Relaxed point defects in Sr8Mn8O21 (P2/m)

Each is one defect in a periodic cell, named by the atoms that it adds and removes. Nearby atoms may have rearranged, and its site needn't be the most stable one. Unless it was free, the lattice is the bulk crystal's, which may come from another functional.

One O vacancy (Mn24O62Sr24), relaxed in r2SCAN+U:
110
Lattice="0.015 0 10.8795 10.9795 0 10.9328 0.03 11.4124 21.759" pbc="T T T"
O 0.15 0 2.498
O 2.89 0 2.946
Mn 1.425 0 4.096
O 0.008 0 5.44
O 5.491 0 5.468
Mn 4.094 0 6.784
Sr 1.192 1.895 6.889
O 2.623 0 7.926
O 5.366 0 8.393
Sr 3.945 1.901 9.443
Mn 1.359 0 9.51
Mn 1.31 3.807 9.526
Mn 6.837 0 9.587
O 1.222 1.901 9.682
O 2.813 3.806 10.835
O 2.734 0 10.89
O 8.26 0 10.923
O 0.015 3.973 10.879
O 4.361 1.9 11.993
Mn 4.157 0 12.226
Mn 4.174 3.806 12.21
Mn 9.636 0 12.303
Sr 1.511 1.981 12.272
Sr 7.049 1.901 12.37
O 5.628 0 13.419
O 5.621 3.797 13.431
O 0.094 3.812 13.507
O 2.866 3.797 13.786
O 8.371 0 13.886
Sr 4.293 1.906 14.853
Sr 9.802 1.895 14.923
Mn 6.9 0 15.029
Mn 1.433 3.813 14.989
Mn 6.914 3.802 14.997
O 1.636 1.908 15.232
O 1.678 5.706 15.25
O 7.084 1.923 15.276
O 0.023 3.816 16.319
O 5.506 3.866 16.347
O 0.023 7.596 16.319
O 3.925 1.923 17.415
O 9.373 1.908 17.459
O 3.848 5.706 17.509
Mn 9.57 0 17.716
Mn 4.096 3.802 17.695
Mn 9.577 3.813 17.703
Sr 6.717 1.906 17.839
Sr 1.224 5.706 17.78
Sr 6.736 5.706 17.848
O 8.105 0 18.867
O 2.595 3.712 18.906
O 8.144 3.797 18.907
O 2.595 7.7 18.906
O 10.916 3.812 19.185
O 10.845 0 19.314
O 5.389 3.797 19.261
O 1.449 5.706 20.342
Sr 3.976 5.706 20.322
Sr 9.499 1.981 20.42
Mn 1.325 7.605 20.406
Mn 6.835 3.806 20.482
Sr 9.549 5.706 20.501
O 1.237 9.511 20.562
O 6.648 1.9 20.699
O 6.643 5.706 20.686
O 2.828 7.606 21.715
O 0.03 7.439 21.759
O 8.196 3.806 21.857
O 4.381 5.706 22.885
O 4.376 9.512 22.873
O 9.788 1.901 23.01
Sr 1.475 5.706 23.07
Mn 4.189 7.607 23.089
Mn 9.7 3.808 23.166
Sr 7.048 5.706 23.249
O 9.575 5.706 23.229
Sr 1.526 9.431 23.152
O 5.636 7.615 24.311
O 0.109 7.6 24.386
O 8.429 3.712 24.666
O 2.881 7.615 24.665
O 8.429 7.7 24.666
Sr 4.289 5.706 25.724
Sr 4.308 9.506 25.732
Sr 9.801 5.706 25.791
Mn 1.448 7.6 25.868
Mn 6.929 7.61 25.877
O 7.176 5.706 26.062
O 1.651 9.505 26.112
O 7.099 9.49 26.155
O 5.521 7.547 27.226
O 9.346 5.706 28.321
O 3.94 9.49 28.295
O 9.388 9.505 28.339
Mn 4.111 7.61 28.575
Mn 9.592 7.6 28.583
Sr 1.222 9.517 28.648
Sr 6.732 9.506 28.719
O 8.159 7.615 29.787
O 5.404 7.615 30.14
O 10.931 7.6 30.064
Sr 3.975 9.511 31.202
Sr 9.514 9.431 31.299
Mn 6.85 7.607 31.362
O 6.663 9.512 31.578
O 8.211 7.606 32.736
O 9.803 9.511 33.889
Mn 9.715 7.605 34.045
Sr 7.079 9.511 34.129
Sr 9.832 9.517 36.682
